Relaxed point defects in NbO3BeLi (P3m1)

Each is one defect in a periodic cell, named by the atoms that it adds and removes. Nearby atoms may have rearranged, and its site needn't be the most stable one. Unless it was free, the lattice is the bulk crystal's, which may come from another functional.

One Be vacancy (Be15Li16Nb16O48, charge -2), loosely relaxed in r2SCAN:
95
Lattice="0 -9.8591 0 -5.6922 -4.9296 -7.4879 5.6922 -4.9296 -7.4879" pbc="T T T"
Nb 0.002 -18.087 -14.939
Nb 0.001 -13.141 -14.944
O 0.001 -9.863 -13.701
O 0.002 -14.781 -13.609
Be -1.359 -17.209 -11.972
Be 1.361 -17.209 -11.972
Be 0 -14.732 -11.983
Be -1.479 -12.278 -11.976
Be 1.483 -12.278 -11.975
O -1.454 -15.535 -11.459
O 1.454 -15.534 -11.459
O -0.001 -13.123 -11.452
O -1.665 -10.819 -11.351
O 1.666 -10.818 -11.349
O 0.001 -7.925 -11.35
Li 0.002 -11.333 -10.342
Li -1.276 -9.119 -10.34
Li 1.281 -9.117 -10.339
Li -2.821 -16.458 -10.083
Li 2.826 -16.458 -10.083
Li 0.002 -16.4 -10.06
Li -1.424 -13.939 -10.091
Li 1.427 -13.94 -10.09
Li -2.865 -11.513 -10.059
Li 2.869 -11.512 -10.058
O 0.002 -9.863 -8.861
O -2.847 -14.79 -8.824
O 0.002 -14.784 -8.832
O 2.852 -14.79 -8.824
O -4.273 -12.327 -8.823
O -1.435 -12.342 -8.816
O 1.438 -12.342 -8.816
O 4.278 -12.327 -8.822
O -2.861 -9.864 -8.82
O 2.865 -9.863 -8.819
O -4.268 -7.396 -8.829
O -1.426 -7.381 -8.82
O 1.431 -7.382 -8.82
O 4.272 -7.397 -8.829
Nb -2.85 -13.15 -7.451
Nb 0 -13.143 -7.471
Nb 2.853 -13.149 -7.452
Nb -4.269 -10.679 -7.456
Nb -1.423 -10.684 -7.487
Nb 1.425 -10.684 -7.487
Nb 4.271 -10.678 -7.456
Nb -2.84 -8.218 -7.47
Nb 0.001 -8.221 -7.488
Nb 2.842 -8.217 -7.47
Nb 1.426 -5.751 -7.462
Nb -4.274 -5.748 -7.455
Nb -1.424 -5.75 -7.461
Nb 4.276 -5.749 -7.454
O 0.002 -9.864 -6.151
O -4.269 -12.315 -6.12
O -1.417 -12.32 -6.135
O 1.42 -12.32 -6.135
O 4.273 -12.315 -6.121
O -2.829 -9.862 -6.137
O 2.832 -9.861 -6.137
O -4.256 -7.399 -6.126
O -1.41 -7.401 -6.137
O 1.414 -7.402 -6.136
O 4.259 -7.4 -6.126
O -2.839 -4.936 -6.123
O 0.001 -4.923 -6.132
O 2.842 -4.936 -6.123
Be -1.436 -12.343 -4.507
Be 1.437 -12.343 -4.506
Be -2.833 -9.852 -4.505
Be 0 -9.885 -4.518
Be 2.833 -9.852 -4.505
Be -1.405 -7.414 -4.505
Be 1.406 -7.415 -4.505
Be -2.847 -5.002 -4.484
Be 0 -4.953 -4.502
Be 2.848 -5.002 -4.485
O -1.409 -10.701 -3.977
O 1.409 -10.701 -3.978
O -2.782 -8.262 -3.974
O 2.782 -8.263 -3.973
O 0 -8.247 -3.977
O -1.362 -5.773 -3.973
O 1.362 -5.773 -3.973
O -2.838 -3.285 -3.964
O 0 -3.295 -3.972
O 2.839 -3.285 -3.964
Li 0.002 -11.519 -2.596
Li -1.422 -9.048 -2.593
Li 1.426 -9.048 -2.593
Li 0.002 -6.555 -2.592
Li -1.452 -4.113 -2.594
Li 1.457 -4.113 -2.594
O 0.002 -9.863 -1.354
O 0.002 -4.927 -1.333

One Nb vacancy (Be16Li16Nb15O48, charge -1), loosely relaxed in r2SCAN:
95
Lattice="0 -9.8591 0 -5.6922 -4.9296 -7.4879 5.6922 -4.9296 -7.4879" pbc="T T T"
O 0.004 -14.808 -13.62
O 0.011 -9.945 -13.649
Be -1.411 -17.26 -12.068
Be 1.423 -17.257 -12.059
Be 0.002 -9.854 -12.068
Be 0 -14.789 -12.002
Be -1.427 -12.317 -12.009
Be 1.424 -12.318 -12.006
O -1.425 -15.601 -11.46
O 1.422 -15.6 -11.459
O -0.002 -13.137 -11.469
O -1.43 -10.683 -11.465
O 1.429 -10.685 -11.468
O 0.002 -8.217 -11.502
Li -2.85 -16.429 -10.096
Li -0.001 -16.431 -10.104
Li 2.845 -16.427 -10.09
Li -1.443 -13.962 -10.084
Li 1.445 -13.962 -10.08
Li -2.851 -11.504 -10.077
Li 0.011 -11.486 -10.098
Li 2.865 -11.508 -10.069
Li -1.419 -9.031 -10.11
Li 1.425 -9.033 -10.103
O -2.901 -14.757 -8.805
O -0.014 -14.786 -8.834
O 2.857 -14.789 -8.841
O -4.165 -12.288 -8.839
O -1.41 -12.321 -8.813
O 1.422 -12.33 -8.831
O 4.225 -12.297 -8.816
O -2.847 -9.855 -8.822
O 0.004 -9.856 -8.835
O 2.85 -9.852 -8.83
O -4.269 -7.414 -8.815
O -1.43 -7.383 -8.834
O 1.418 -7.39 -8.839
O 4.26 -7.404 -8.828
Nb -2.877 -13.076 -7.466
Nb 0.015 -13.149 -7.469
Nb 2.905 -13.121 -7.473
Nb -4.288 -10.72 -7.466
Nb -1.417 -10.676 -7.464
Nb 1.435 -10.682 -7.471
Nb 4.268 -10.75 -7.468
Nb -2.842 -8.219 -7.467
Nb 0.005 -8.208 -7.472
Nb 2.846 -8.21 -7.473
Nb 5.679 -8.243 -7.47
Nb -4.351 -5.76 -7.472
Nb -1.455 -5.734 -7.47
Nb 1.427 -5.748 -7.474
Nb 4.28 -5.73 -7.478
O 4.24 -12.307 -6.171
O -4.276 -7.406 -6.152
O -2.902 -4.901 -6.159
O -4.183 -12.295 -6.15
O -1.408 -12.325 -6.15
O 1.429 -12.333 -6.144
O -2.85 -9.856 -6.144
O 0.008 -9.852 -6.134
O 2.851 -9.852 -6.141
O -1.425 -7.385 -6.135
O 1.419 -7.389 -6.133
O 4.261 -7.393 -6.146
O -0.009 -4.931 -6.138
O 2.858 -4.929 -6.14
Be -1.425 -12.333 -4.512
Be 1.429 -12.334 -4.52
Be -2.842 -9.856 -4.51
Be 0.002 -9.867 -4.501
Be 2.84 -9.854 -4.512
Be -1.427 -7.393 -4.501
Be 1.423 -7.394 -4.501
Be -2.859 -4.927 -4.526
Be -0.004 -4.95 -4.506
Be 2.847 -4.932 -4.523
O -1.423 -10.693 -3.99
O 1.425 -10.694 -3.986
O -2.852 -8.212 -3.989
O -0.002 -8.22 -3.96
O 2.85 -8.213 -3.983
O -1.435 -5.75 -3.996
O 1.424 -5.753 -3.985
O -2.836 -3.294 -3.975
O -0.001 -3.295 -3.978
O 2.842 -3.295 -3.978
Li -0.002 -11.507 -2.587
Li -1.424 -4.134 -2.59
Li 1.419 -4.138 -2.596
Li -1.338 -9.003 -2.465
Li 1.342 -8.993 -2.472
Li 0.013 -6.677 -2.46
O 0.017 -9.966 -1.352
O 0.009 -4.952 -1.35

One Nb vacancy (Be16Li16Nb15O48, charge -3), relaxed in r2SCAN:
95
Lattice="0 -9.8591 0 -5.6922 -4.9296 -7.4879 5.6922 -4.9296 -7.4879" pbc="T T T"
Nb 0 -13.145 -14.961
O 0 -14.783 -13.614
O -0.001 -9.91 -13.649
Be -1.416 -17.256 -12.08
Be 1.415 -17.256 -12.08
Be -0.001 -9.845 -12.087
Be -0.001 -14.78 -12.009
Be -1.429 -12.312 -12.013
Be 1.429 -12.312 -12.014
O -1.423 -15.596 -11.458
O 1.421 -15.596 -11.458
O -0.001 -13.132 -11.467
O -1.433 -10.68 -11.464
O 1.432 -10.681 -11.465
O -0.001 -8.214 -11.493
Li -2.854 -16.427 -10.08
Li 0 -16.433 -10.105
Li 2.856 -16.426 -10.079
Li -1.446 -13.959 -10.07
Li 1.448 -13.959 -10.07
Li -2.86 -11.509 -10.051
Li 0.001 -11.494 -10.088
Li 2.863 -11.508 -10.051
Li -1.426 -9.036 -10.104
Li 1.428 -9.036 -10.103
O -2.842 -14.793 -8.856
O 2.841 -14.794 -8.857
O -4.198 -12.282 -8.85
O 4.2 -12.282 -8.852
O 0.001 -14.794 -8.848
O -1.411 -12.329 -8.847
O 1.412 -12.328 -8.847
O 0.002 -9.863 -8.842
O 2.839 -9.85 -8.846
O -2.838 -9.85 -8.845
O -4.257 -7.404 -8.845
O -1.419 -7.399 -8.848
O 1.419 -7.4 -8.847
O 4.26 -7.406 -8.848
Nb 0.001 -13.151 -7.474
Nb -2.904 -13.137 -7.476
Nb 2.905 -13.138 -7.476
Nb -4.29 -10.731 -7.471
Nb -1.433 -10.689 -7.471
Nb 1.434 -10.689 -7.471
Nb 4.29 -10.732 -7.471
Nb -2.852 -8.216 -7.471
Nb -0.001 -8.22 -7.472
Nb 2.853 -8.217 -7.471
Nb -4.307 -5.707 -7.478
Nb -1.433 -5.75 -7.474
Nb 1.432 -5.749 -7.474
Nb 4.305 -5.707 -7.478
O -4.221 -12.297 -6.154
O 4.224 -12.297 -6.154
O -1.419 -12.335 -6.135
O 1.422 -12.335 -6.136
O -2.846 -9.855 -6.131
O 0.001 -9.864 -6.131
O 2.847 -9.854 -6.131
O -4.265 -7.389 -6.138
O -1.42 -7.397 -6.128
O 1.421 -7.398 -6.129
O 4.267 -7.391 -6.137
O -2.847 -4.931 -6.134
O 0.001 -4.935 -6.133
O 2.846 -4.93 -6.133
Be -1.427 -12.337 -4.522
Be 1.426 -12.338 -4.522
Be -2.841 -9.854 -4.513
Be 0 -9.872 -4.5
Be 2.839 -9.855 -4.512
Be -1.425 -7.398 -4.499
Be 1.424 -7.398 -4.499
Be -0.001 -4.953 -4.507
Be -2.845 -4.934 -4.526
Be 2.844 -4.934 -4.526
O -1.424 -10.696 -3.988
O 1.422 -10.697 -3.987
O -2.849 -8.212 -3.984
O -0.001 -8.224 -3.964
O 2.848 -8.212 -3.984
O -1.424 -5.756 -3.985
O 1.424 -5.756 -3.986
O -2.839 -3.298 -3.977
O 0 -3.301 -3.976
O 2.838 -3.297 -3.976
Li -0.001 -11.497 -2.561
Li -1.418 -4.13 -2.574
Li 1.42 -4.132 -2.574
Li -1.329 -8.985 -2.426
Li 1.329 -8.984 -2.427
Li 0 -6.682 -2.42
O 0 -9.941 -1.369
O 0 -4.926 -1.365

One O vacancy (Be16Li16Nb16O47, charge +2), loosely relaxed in r2SCAN:
95
Lattice="0 -9.8591 0 -5.6922 -4.9296 -7.4879 5.6922 -4.9296 -7.4879" pbc="T T T"
Nb -0.001 -13.146 -14.957
Nb -0.002 -18.074 -14.93
O -0.002 -14.791 -13.627
O -0.002 -9.866 -13.586
Be -1.874 -16.998 -12.134
Be 1.868 -16.997 -12.134
Be -0.004 -10.381 -12.132
Be -0.002 -14.786 -12.026
Be -1.464 -12.407 -12.004
Be 1.459 -12.405 -12.003
O -1.461 -15.613 -11.469
O 1.452 -15.614 -11.469
O -0.003 -13.177 -11.471
O -1.411 -10.716 -11.47
O 1.405 -10.716 -11.47
Li -1.448 -13.96 -10.056
Li 1.446 -13.959 -10.057
Li -2.879 -11.532 -10.072
Li 2.879 -11.532 -10.071
Li -2.893 -16.406 -10.018
Li 2.893 -16.407 -10.018
Li 0 -16.282 -10.001
Li -0.001 -11.554 -10.015
Li -1.563 -9.118 -10.008
Li 1.559 -9.119 -10.007
O -0.001 -9.849 -8.87
O -1.415 -7.4 -8.868
O 1.415 -7.399 -8.869
O -2.854 -14.786 -8.831
O -0.001 -14.774 -8.836
O 2.852 -14.785 -8.831
O -4.278 -12.329 -8.817
O -1.429 -12.326 -8.833
O 1.427 -12.328 -8.832
O 4.277 -12.329 -8.817
O -2.861 -9.869 -8.839
O 2.861 -9.869 -8.838
O -4.275 -7.392 -8.831
O 4.274 -7.392 -8.83
Nb -2.844 -13.15 -7.466
Nb -0.004 -13.142 -7.469
Nb 2.844 -13.146 -7.467
Nb -4.271 -10.678 -7.466
Nb -1.422 -10.677 -7.477
Nb 1.418 -10.677 -7.476
Nb 4.269 -10.679 -7.47
Nb -2.847 -8.216 -7.479
Nb 0.001 -8.215 -7.482
Nb 2.84 -8.214 -7.479
Nb -4.269 -5.753 -7.468
Nb 1.423 -5.751 -7.475
Nb 4.263 -5.752 -7.469
Nb -1.427 -5.749 -7.475
O -0.002 -9.851 -6.152
O -1.423 -7.393 -6.15
O -4.263 -12.321 -6.101
O -1.422 -12.316 -6.135
O 1.419 -12.317 -6.135
O 4.261 -12.319 -6.101
O -2.839 -9.856 -6.136
O 2.84 -9.856 -6.137
O -4.268 -7.399 -6.133
O 1.42 -7.393 -6.15
O 4.267 -7.399 -6.133
O -2.847 -4.931 -6.14
O -0.001 -4.93 -6.144
O 2.844 -4.93 -6.141
Be -1.347 -12.307 -4.513
Be 1.34 -12.307 -4.514
Be -2.776 -9.796 -4.516
Be -0.002 -9.835 -4.527
Be 2.773 -9.797 -4.516
Be -1.406 -7.381 -4.527
Be 1.401 -7.381 -4.527
Be -2.822 -4.943 -4.54
Be -0.002 -4.937 -4.526
Be 2.818 -4.944 -4.54
O -1.413 -10.671 -3.982
O 1.407 -10.672 -3.982
O -2.831 -8.217 -3.975
O -0.002 -8.202 -3.983
O 2.826 -8.217 -3.975
O -1.431 -5.742 -3.984
O 1.426 -5.742 -3.984
O -2.831 -3.26 -3.982
O -0.002 -3.28 -3.975
O 2.826 -3.26 -3.983
Li -0.001 -11.471 -2.564
Li -1.395 -9.019 -2.573
Li 1.394 -9.019 -2.573
Li 0 -6.574 -2.584
Li -1.388 -4.107 -2.586
Li 1.386 -4.108 -2.586
O -0.001 -9.85 -1.326
O -0.001 -4.932 -1.342

One O vacancy (Be16Li16Nb16O47, charge -2), relaxed in r2SCAN:
95
Lattice="0 -9.8591 0 -5.6922 -4.9296 -7.4879 5.6922 -4.9296 -7.4879" pbc="T T T"
Nb -0.01 -18.081 -14.957
O -0.01 -14.793 -13.617
O 0.008 -9.865 -13.619
Be -1.43 -17.256 -12.005
Be 1.414 -17.259 -12.001
Be -0.008 -14.798 -12.003
Be -1.426 -12.329 -12.001
Be 1.428 -12.337 -12.011
Be 0.003 -9.867 -11.991
O -1.427 -15.618 -11.464
O 1.41 -15.621 -11.456
O -0.002 -13.154 -11.467
O -1.421 -10.682 -11.458
O 1.417 -10.689 -11.466
O -0.004 -8.227 -11.462
Li -2.835 -16.448 -10.066
Li 0.006 -16.438 -10.059
Li 2.852 -16.416 -10.065
Li -1.436 -13.983 -10.062
Li 1.414 -13.959 -10.061
Li -0.03 -11.586 -10.059
Li -2.839 -11.507 -10.055
Li 2.828 -11.499 -10.073
Li -1.472 -9.029 -10.058
Li 1.5 -8.972 -10.062
O -2.849 -14.815 -8.851
O -0.005 -14.781 -8.854
O -1.451 -12.349 -8.871
O 1.406 -12.305 -8.878
O -2.842 -9.905 -8.868
O 2.85 -9.832 -8.881
O -1.382 -7.41 -8.872
O 1.458 -7.368 -8.876
O 4.294 -7.381 -8.854
O 2.857 -14.773 -8.849
O -4.289 -12.344 -8.846
O 4.266 -12.324 -8.847
O -4.244 -7.421 -8.84
Nb -2.86 -13.172 -7.469
Nb -0.034 -13.122 -7.468
Nb 2.824 -13.117 -7.478
Nb -4.275 -10.698 -7.468
Nb 4.255 -10.671 -7.479
Nb 1.397 -10.628 -7.528
Nb -2.784 -8.277 -7.474
Nb -5.679 -8.226 -7.472
Nb 0.07 -8.222 -7.485
Nb 2.859 -8.19 -7.47
Nb -4.253 -5.777 -7.472
Nb -1.41 -5.771 -7.471
Nb 1.428 -5.726 -7.475
Nb 4.277 -5.745 -7.47
Nb -1.425 -10.73 -7.442
O -1.459 -12.375 -6.093
O -4.288 -12.338 -6.127
O 1.394 -12.319 -6.125
O 4.258 -12.322 -6.134
O -2.881 -9.866 -6.103
O 0.008 -9.859 -6.132
O 2.846 -9.849 -6.125
O -4.246 -7.417 -6.139
O -1.429 -7.41 -6.12
O 1.442 -7.357 -6.11
O 4.289 -7.382 -6.122
O -2.852 -4.956 -6.128
O -0.009 -4.927 -6.127
O 2.849 -4.909 -6.131
Be -1.438 -12.338 -4.503
Be 1.411 -12.323 -4.529
Be -2.858 -9.867 -4.513
Be 0.003 -9.862 -4.534
Be 2.841 -9.861 -4.526
Be -1.424 -7.402 -4.526
Be 1.426 -7.385 -4.513
Be -2.849 -4.942 -4.514
Be -0.006 -4.928 -4.518
Be 2.841 -4.926 -4.517
O -1.429 -10.687 -3.967
O 1.42 -10.684 -3.968
O -2.853 -8.222 -3.963
O 0.001 -8.217 -3.967
O 2.847 -8.216 -3.968
O -1.428 -5.755 -3.972
O 1.422 -5.744 -3.967
O -2.86 -3.297 -3.966
O -0.007 -3.293 -3.958
O 2.845 -3.289 -3.974
Li 0.01 -11.512 -2.589
Li -1.426 -9.038 -2.592
Li 1.421 -9.047 -2.59
Li -0.007 -6.578 -2.586
Li -1.418 -4.109 -2.577
Li 1.424 -4.124 -2.577
O 0.008 -9.867 -1.352
O -0.001 -4.933 -1.364

One O vacancy (Be16Li16Nb16O47, charge +1, atomic moments summing to 0.4 μB), loosely relaxed in r2SCAN:
95
Lattice="0 -9.8591 0 -5.6922 -4.9296 -7.4879 5.6922 -4.9296 -7.4879" pbc="T T T"
Nb -0.002 -13.145 -14.956
Nb -0.002 -18.076 -14.937
O 0 -14.791 -13.627
O -0.001 -9.862 -13.596
Be -1.705 -17.095 -12.065
Be 1.7 -17.094 -12.063
Be -0.003 -10.184 -12.061
Be -0.002 -14.786 -12.017
Be -1.448 -12.379 -12.003
Be 1.444 -12.378 -12.003
O -1.46 -15.6 -11.469
O 1.455 -15.6 -11.467
O -0.003 -13.173 -11.468
O -1.423 -10.722 -11.468
O 1.418 -10.722 -11.468
Li -1.439 -13.971 -10.068
Li 1.436 -13.971 -10.067
Li -2.862 -11.521 -10.077
Li 2.86 -11.52 -10.076
Li -1.489 -9.076 -10.051
Li 1.488 -9.075 -10.051
Li -2.881 -16.412 -10.035
Li -0.002 -16.366 -10.047
Li 2.88 -16.411 -10.035
Li -0.001 -11.543 -10.035
O -0.001 -9.859 -8.85
O -2.853 -14.787 -8.832
O -0.001 -14.786 -8.84
O 2.851 -14.786 -8.831
O -4.276 -12.328 -8.825
O -1.427 -12.328 -8.836
O 1.425 -12.328 -8.836
O 4.275 -12.327 -8.824
O -2.852 -9.862 -8.842
O 2.85 -9.861 -8.842
O -4.273 -7.391 -8.834
O -1.424 -7.394 -8.85
O 1.423 -7.393 -8.847
O 4.273 -7.391 -8.833
Nb -2.848 -13.145 -7.469
Nb -0.002 -13.146 -7.472
Nb 2.842 -13.144 -7.469
Nb -4.271 -10.679 -7.472
Nb -1.426 -10.678 -7.476
Nb 1.422 -10.679 -7.474
Nb 4.268 -10.677 -7.473
Nb -2.848 -8.216 -7.474
Nb -0.003 -8.216 -7.482
Nb 2.845 -8.215 -7.473
Nb -4.271 -5.75 -7.464
Nb -1.424 -5.752 -7.472
Nb 1.418 -5.751 -7.472
Nb 4.267 -5.751 -7.465
O -4.266 -12.32 -6.112
O -1.421 -12.318 -6.138
O 1.418 -12.319 -6.139
O 4.262 -12.319 -6.114
O -2.842 -9.856 -6.139
O -0.001 -9.854 -6.147
O 2.841 -9.856 -6.141
O -4.268 -7.4 -6.135
O -1.423 -7.394 -6.144
O 1.42 -7.394 -6.146
O 4.267 -7.399 -6.135
O -2.846 -4.929 -6.137
O -0.002 -4.928 -6.141
O 2.844 -4.929 -6.138
Be -1.374 -12.309 -4.515
Be 1.37 -12.309 -4.515
Be -2.8 -9.821 -4.515
Be -0.002 -9.844 -4.521
Be 2.796 -9.822 -4.516
Be -1.413 -7.386 -4.522
Be 1.408 -7.387 -4.522
Be -2.83 -4.939 -4.529
Be -0.002 -4.932 -4.521
Be 2.825 -4.939 -4.53
O -1.412 -10.67 -3.98
O 1.407 -10.67 -3.982
O -2.835 -8.218 -3.977
O -0.002 -8.205 -3.98
O 2.83 -8.218 -3.978
O -1.428 -5.744 -3.981
O 1.423 -5.745 -3.982
O -2.82 -3.266 -3.98
O -0.002 -3.279 -3.978
O 2.815 -3.267 -3.982
Li -0.001 -11.478 -2.576
Li -1.406 -9.023 -2.58
Li 1.405 -9.024 -2.58
Li 0 -6.572 -2.586
Li -1.405 -4.103 -2.59
Li 1.403 -4.103 -2.591
O -0.001 -9.852 -1.334
O -0.001 -4.93 -1.347

One O vacancy (Be16Li16Nb16O47, charge -1, atomic moments summing to 0.9 μB), relaxed in r2SCAN:
95
Lattice="0 -9.8591 0 -5.6922 -4.9296 -7.4879 5.6922 -4.9296 -7.4879" pbc="T T T"
Nb -0.005 -18.08 -14.956
Nb 0.006 -13.152 -14.959
O -0.006 -14.792 -13.622
O 0.003 -9.865 -13.621
Be -1.426 -17.255 -12.005
Be 1.417 -17.256 -12.003
Be -0.005 -14.797 -12.003
Be -1.429 -12.33 -12.003
Be 1.427 -12.333 -12.008
Be 0.002 -9.865 -11.993
O -1.425 -15.617 -11.464
O 1.415 -15.618 -11.461
O -0.002 -13.152 -11.466
O -1.422 -10.684 -11.458
O 1.418 -10.686 -11.461
O -0.002 -8.225 -11.459
Li -2.844 -16.437 -10.073
Li 0.004 -16.442 -10.069
Li 2.851 -16.422 -10.072
Li -1.432 -13.981 -10.07
Li 1.422 -13.97 -10.071
Li -0.018 -11.588 -10.079
Li -2.837 -11.505 -10.064
Li 2.834 -11.501 -10.075
Li -1.487 -9.016 -10.078
Li 1.498 -8.986 -10.078
O -1.434 -12.334 -8.853
O 1.411 -12.306 -8.854
O 2.841 -9.848 -8.859
O -1.395 -7.414 -8.852
O 1.44 -7.388 -8.858
O -2.847 -14.805 -8.844
O -0.001 -14.785 -8.845
O 2.852 -14.784 -8.843
O -4.28 -12.337 -8.838
O 4.268 -12.326 -8.839
O -2.836 -9.886 -8.85
O -4.257 -7.41 -8.838
O 4.28 -7.39 -8.843
Nb -2.853 -13.161 -7.469
Nb -0.015 -13.133 -7.471
Nb 2.835 -13.133 -7.474
Nb -4.273 -10.691 -7.469
Nb 1.406 -10.651 -7.494
Nb 4.261 -10.679 -7.475
Nb -2.815 -8.247 -7.473
Nb 0.039 -8.226 -7.473
Nb 2.849 -8.207 -7.471
Nb -4.262 -5.766 -7.471
Nb -1.416 -5.764 -7.471
Nb 4.271 -5.751 -7.469
Nb 1.425 -5.742 -7.473
Nb -1.424 -10.709 -7.445
O -1.437 -12.358 -6.112
O -4.279 -12.333 -6.132
O 1.408 -12.322 -6.132
O 4.264 -12.325 -6.136
O -2.868 -9.857 -6.118
O 0.005 -9.86 -6.127
O 2.845 -9.855 -6.13
O -4.258 -7.407 -6.14
O -1.431 -7.404 -6.128
O 1.436 -7.377 -6.121
O 4.278 -7.391 -6.131
O -2.848 -4.946 -6.133
O -0.004 -4.929 -6.135
O 2.846 -4.921 -6.134
Be -1.429 -12.333 -4.508
Be 1.415 -12.325 -4.522
Be -2.853 -9.863 -4.515
Be 0.001 -9.862 -4.523
Be 2.842 -9.862 -4.52
Be -1.426 -7.4 -4.521
Be 1.424 -7.392 -4.512
Be -2.846 -4.939 -4.516
Be -0.003 -4.93 -4.518
Be 2.841 -4.933 -4.517
O -1.429 -10.686 -3.97
O 1.422 -10.685 -3.969
O -2.852 -8.22 -3.967
O -0.001 -8.216 -3.969
O 2.847 -8.218 -3.97
O -1.426 -5.754 -3.975
O 1.421 -5.749 -3.972
O -2.854 -3.294 -3.972
O -0.003 -3.292 -3.965
O 2.846 -3.29 -3.976
Li 0.005 -11.508 -2.591
Li -1.423 -9.039 -2.593
Li 1.421 -9.043 -2.591
Li -0.004 -6.579 -2.589
Li -1.416 -4.114 -2.584
Li 1.418 -4.12 -2.585
O -0.001 -4.933 -1.356
O 0.003 -9.867 -1.348

One interstitial Li atom (Be16Li17Nb16O48, charge +1), loosely relaxed in r2SCAN:
97
Lattice="0 -9.8591 0 -5.6922 -4.9296 -7.4879 5.6922 -4.9296 -7.4879" pbc="T T T"
Nb -0.001 -13.146 -14.958
O 0.004 -14.791 -13.627
O -0.005 -9.86 -13.599
Li 1.423 -9.037 -12.786
Be -1.433 -17.247 -12.013
Be -0.023 -14.76 -12.004
Be -1.445 -12.354 -12.008
Be 1.423 -12.328 -12.011
Be 1.423 -17.079 -11.933
Be -0.152 -9.945 -11.935
O -1.423 -15.611 -11.469
O -0.008 -13.137 -11.47
O 1.423 -10.666 -11.484
O 0.011 -8.224 -11.485
O 1.422 -15.563 -11.445
O -1.465 -10.703 -11.448
Li -2.855 -16.428 -10.091
Li -1.435 -13.973 -10.081
Li 1.423 -13.977 -10.077
Li -2.852 -11.5 -10.09
Li 1.424 -9.038 -10.075
Li -0.038 -16.41 -10.046
Li 2.886 -16.41 -10.045
Li -0.002 -11.547 -10.049
Li 2.851 -11.548 -10.046
Li -1.463 -9.015 -10.047
O -2.844 -14.789 -8.844
O -0.005 -14.791 -8.83
O 2.852 -14.79 -8.83
O -4.268 -12.319 -8.846
O -1.42 -12.324 -8.841
O 1.422 -12.331 -8.838
O 4.27 -12.323 -8.836
O -2.848 -9.861 -8.833
O -0.003 -9.859 -8.841
O 2.851 -9.859 -8.838
O -4.267 -7.4 -8.836
O -1.426 -7.393 -8.836
O 1.423 -7.393 -8.839
O 4.276 -7.391 -8.835
Nb -2.839 -13.139 -7.492
Nb 0.001 -13.144 -7.473
Nb 2.846 -13.145 -7.471
Nb 5.687 -13.139 -7.49
Nb -4.266 -10.678 -7.47
Nb -1.422 -10.682 -7.473
Nb 1.425 -10.68 -7.481
Nb 4.271 -10.678 -7.474
Nb -2.844 -8.221 -7.467
Nb 0.002 -8.214 -7.475
Nb 2.845 -8.211 -7.475
Nb -4.27 -5.759 -7.488
Nb -1.423 -5.754 -7.469
Nb 1.423 -5.752 -7.471
Nb 4.268 -5.749 -7.471
O 0.002 -9.856 -6.15
O 2.849 -9.859 -6.153
O -4.268 -12.316 -6.11
O -1.427 -12.323 -6.148
O 1.423 -12.322 -6.145
O 4.273 -12.324 -6.148
O -2.845 -9.862 -6.137
O -4.267 -7.395 -6.145
O -1.421 -7.391 -6.137
O 1.422 -7.39 -6.146
O 4.271 -7.39 -6.144
O -2.841 -4.932 -6.111
O -0.002 -4.926 -6.142
O 2.849 -4.929 -6.14
Be -1.415 -12.317 -4.524
Be 1.422 -12.32 -4.521
Be 0.008 -9.864 -4.525
Be 2.839 -9.864 -4.529
Be -2.824 -9.831 -4.514
Be -1.402 -7.424 -4.514
Be 1.423 -7.403 -4.524
Be 0.032 -4.925 -4.518
Be 2.811 -4.927 -4.517
Be -2.695 -5.015 -4.446
O -1.424 -10.681 -3.98
O 1.423 -10.685 -3.985
O -2.841 -8.208 -3.98
O 0.005 -8.226 -3.985
O 2.842 -8.227 -3.985
O -1.382 -5.772 -3.958
O 1.42 -5.749 -3.983
O -2.86 -3.293 -3.997
O -0.003 -3.287 -3.981
O 2.847 -3.288 -3.982
Li 0.012 -11.498 -2.603
Li -1.408 -9.042 -2.591
Li 1.424 -9.037 -2.609
Li 0.007 -6.57 -2.6
Li -1.382 -4.084 -2.558
Li 1.424 -4.101 -2.589
O 0.002 -9.86 -1.354
O 0.005 -4.93 -1.345
